Relaxed surfaces of Bi2PdO4 (P4/ncc)

Miller indices refer to the conventional cell with roughly a = 8.6 Å, c = 5.9 Å. A slab's termination, or an adsorbate's site, needn't be the most stable one. Unless it was free, the lattice is the bulk crystal's, which may come from another functional.

A (112) slab (32 Bi, 64 O and 16 Pd atoms), relaxed in r2SCAN:
112
Lattice="12.2369 0 0 0 13.6063 0 0 0 28.5862" pbc="T T F"
O 0.795 12.715 7.467
Bi 11.283 0.158 7.808
O 10.353 11.841 7.765
Pd 12.196 10.957 8.125
Bi 2.881 12.043 8.627
O 1.77 10.239 8.674
O 11.314 9.398 9.087
O 5.164 13.499 9.151
Bi 9.227 10.744 9.269
O 7.995 12.516 9.555
O 11.358 0.285 9.864
Pd 6.076 11.873 9.88
O 7.072 7.237 10.108
Bi 0.746 8.782 10.183
O 4.195 11.157 10.205
Bi 5.446 8.547 10.308
Bi 4.827 1.463 10.416
O 1.927 12.759 10.431
O 4.345 6.426 10.543
O 6.937 10.191 10.668
Pd 12.169 12.246 10.702
Pd 6.177 5.518 10.758
O 10.204 11.703 10.96
Bi 9.09 0.056 11.078
O 8.008 4.781 11.199
Bi 9.035 6.607 11.223
O 6.629 1.327 11.51
O 0.635 10.497 11.563
O 5.346 3.901 11.676
O 11.535 8.073 11.756
Bi 3.292 5.341 11.964
Bi 3.079 11.851 12.03
O 4.197 0.14 12.088
O 1.91 7.035 12.253
O 5.563 8.625 12.476
Pd 6.142 13.228 12.507
Pd 0.022 6.387 12.576
O 8.069 12.679 12.747
O 0.852 1.819 12.753
Bi 7.009 3.319 12.872
O 10.369 5.706 12.87
Bi 7.139 10.11 12.92
Bi 11.462 3.086 12.998
O 8.131 7.361 13.038
Bi 11.265 9.909 12.989
O 10.372 0.693 13.161
O 5.551 11.487 13.32
Pd 0.07 0.052 13.364
O 0.743 4.676 13.445
Pd 6.167 6.862 13.352
O 4.192 6.357 13.637
O 1.987 13.125 13.723
Bi 2.912 1.48 13.887
Bi 2.939 8.175 13.913
O 6.766 5.146 14.215
O 11.627 11.957 14.225
O 5.471 2.657 14.372
O 0.61 9.452 14.361
Bi 9.325 6.323 14.699
Bi 9.298 13.234 14.673
O 8.045 1.446 14.949
O 10.25 8.284 14.864
O 11.494 3.127 15.141
Pd 6.07 0.941 15.234
Pd 12.167 7.751 15.223
O 6.686 9.923 15.267
O 1.864 7.11 15.425
O 4.106 0.442 15.548
Bi 0.775 4.717 15.588
Bi 0.972 11.5 15.597
O 1.868 2.097 15.716
Bi 5.228 4.484 15.715
Bi 5.098 11.299 15.666
O 11.385 5.983 15.833
O 4.168 8.73 15.839
Pd 12.215 1.416 16.01
Pd 6.095 8.181 16.079
O 6.674 12.784 16.111
O 10.327 0.768 16.333
O 8.039 7.662 16.498
Bi 8.945 2.462 16.622
Bi 9.157 9.558 16.556
O 0.701 13.336 16.83
O 6.891 3.902 16.91
O 11.602 10.912 17.023
O 5.608 6.476 17.077
Bi 3.202 1.196 17.363
O 4.229 3.022 17.387
Bi 3.146 7.747 17.508
O 2.033 9.706 17.626
Pd 6.06 2.285 17.829
Pd 0.068 9.163 17.884
O 5.299 11.218 17.918
O 7.891 1.377 18.043
Bi 7.41 6.34 18.17
O 10.309 8.65 18.155
Bi 6.791 12.862 18.279
O 8.042 10.252 18.381
Bi 11.491 12.627 18.403
O 5.164 0.565 18.479
O 0.878 7.518 18.722
Pd 6.161 9.536 18.706
O 4.242 8.893 19.031
Bi 3.01 10.665 19.317
O 7.073 7.91 19.436
O 0.923 12.011 19.499
O 10.467 11.17 19.912
Bi 9.356 9.366 19.959
Pd 0.041 10.453 20.462
Bi 0.953 7.645 20.778
O 1.884 9.569 20.822
O 11.442 8.694 21.119
